Relaxed structures from a DFT study of Cl on O's site in ZrO2 (P21/c); on the O site with 3 Zr at a mean 2.09 Å

They can include metastable forms, forms that only their symmetry keeps from distorting, and reference structures, such as a clean host or a free molecule. Many lattices were held, and may come from another functional. Learned potentials proposed many of the starting structures, and made any amorphous part.

A supercell with the defect (1 Cl, 95 O and 48 Zr atoms, net moment 1 μB), relaxed in HSE06:
144
Lattice="-4.2917 -10.4497 -5.2508 4.2917 -10.4497 5.2508 -11.1685 5.2249 5.2802" pbc="T T T"
Zr -3.369 -10.222 -3.732
O -4.955 -9.141 -2.769
O -4.501 -11.828 -2.496
O -4.503 -6.619 -2.528
O -2.628 -14.794 -1.824
O -7.773 -9.585 -1.842
O -2.636 -9.588 -1.826
O -2.742 -4.532 -1.801
Zr -6.053 -10.675 -1.533
Zr -6.058 -5.479 -1.52
Zr -3.809 -13.297 -1.072
Zr -8.96 -8.07 -1.09
Zr -3.818 -8.07 -1.097
O -2.086 -17.411 -0.816
O -7.239 -12.176 -0.812
O -2.097 -12.177 -0.796
O -7.249 -6.992 -0.779
O -2.068 -7.02 -0.81
O -12.424 -6.931 -0.774
O -0.175 -19.563 -0.143
O -5.385 -14.424 -0.108
O -0.22 -14.397 -0.131
O -10.54 -9.169 -0.106
O -5.384 -9.205 -0.125
O -0.222 -9.198 -0.115
O -10.553 -3.958 -0.104
O -0.232 -3.985 -0.085
O -5.65 -4.023 0.023
O -4.922 -11.729 0.128
O -10.08 -6.492 0.14
O -4.901 -6.542 0.136
O -3.066 -13.957 0.808
O -8.209 -8.733 0.818
O -3.052 -8.741 0.807
O -13.341 -3.484 0.834
O -3.113 -3.518 0.773
O -8.285 -3.447 0.865
Zr -1.342 -18.062 1.099
Zr -6.481 -12.836 1.111
Zr -1.338 -12.838 1.095
Zr -11.645 -7.615 1.118
Zr -6.496 -7.612 1.113
Zr -1.335 -7.634 1.107
Zr -11.608 -2.39 1.134
Zr -6.522 -2.389 1.148
Zr -1.322 -2.468 1.186
Zr -4.251 -15.461 1.549
Zr 0.918 -15.466 1.53
Zr -9.395 -10.226 1.549
Zr -4.247 -10.234 1.532
Zr 0.929 -10.236 1.503
Zr 0.915 -5.022 1.522
Zr -4.253 0.196 1.514
Zr -9.401 -5.006 1.554
Zr -4.266 -5.034 1.557
O -2.563 -16.606 1.831
O -7.679 -11.339 1.843
O -2.553 -11.344 1.827
O -7.68 -6.097 1.84
O -2.527 -6.128 1.835
O -2.523 -0.931 1.755
O -12.837 -6.113 1.851
O -7.703 -0.856 1.856
O -0.783 -14.39 2.457
O -5.829 -14.329 2.516
O -10.963 -9.097 2.524
O -5.815 -9.106 2.518
O -0.63 -9.118 2.517
O -10.969 -3.881 2.54
O -0.67 -3.9 2.527
O -5.809 1.335 2.51
O -5.816 -3.876 2.574
O -0.251 -11.844 2.726
O -5.363 -17.032 2.766
O -10.499 -11.767 2.765
O -5.354 -11.794 2.761
O -10.512 -6.57 2.77
O -5.359 -6.57 2.76
O -0.195 -6.574 2.756
O -10.513 -1.34 2.777
O -5.361 -1.339 2.759
O -8.641 -14.778 3.44
O -3.517 -14.803 3.444
O -3.487 -9.565 3.437
O 1.702 -9.607 3.441
O -3.476 -4.343 3.432
O -8.644 -9.577 3.463
O -8.655 -4.353 3.482
O -8.647 0.918 3.459
Zr -6.921 -15.892 3.747
Zr -1.772 -10.691 3.723
Zr -6.898 -10.648 3.741
Zr -1.77 -5.469 3.743
Zr -6.926 -0.198 3.731
Zr -12.066 -10.656 3.755
Zr -12.075 -5.449 3.752
Zr -6.926 -5.437 3.755
Zr -12.121 -0.233 3.751
Cl 2.363 -12.516 3.941
Zr 0.148 -13.501 4.177
Zr -4.678 -13.29 4.169
Zr -9.759 -13.212 4.181
Zr -9.823 -8.054 4.176
Zr -4.677 -8.061 4.166
Zr 0.481 -8.07 4.158
Zr -9.842 -2.823 4.181
Zr -4.676 -2.83 4.158
Zr -9.849 2.407 4.184
O -8.081 -6.994 4.439
O -8.073 -12.162 4.475
O -2.957 -12.196 4.461
O -2.959 -6.958 4.464
O -8.111 -1.716 4.456
O -1.086 -9.198 5.134
O -6.248 -9.161 5.155
O -6.241 -3.945 5.16
O -10.93 -11.702 5.391
O -5.778 -11.694 5.392
O -0.656 -11.743 5.376
O -10.922 -6.491 5.391
O -5.764 -6.483 5.375
O -0.627 -6.518 5.379
O -10.946 -1.278 5.407
O -5.781 -1.252 5.378
O -11.014 3.994 5.405
O 1.248 -8.752 6.036
O -3.901 -3.49 6.048
O -9.089 -8.67 6.128
O -3.919 -8.718 6.069
O -9.103 -3.422 6.103
O -9.091 1.747 6.081
Zr -7.355 -2.352 6.336
Zr -7.352 -7.582 6.371
Zr -2.192 -7.631 6.363
Zr -5.123 -10.208 6.809
Zr -5.059 -5.005 6.761
O -8.408 -5.91 6.924
O -8.516 -11.322 7.065
O -3.366 -6.101 7.077
O -8.52 -0.85 7.085
O -6.678 -9.078 7.791
O -6.619 -3.809 7.755
O -6.162 -6.514 8.005
Zr -7.611 -5.193 8.896
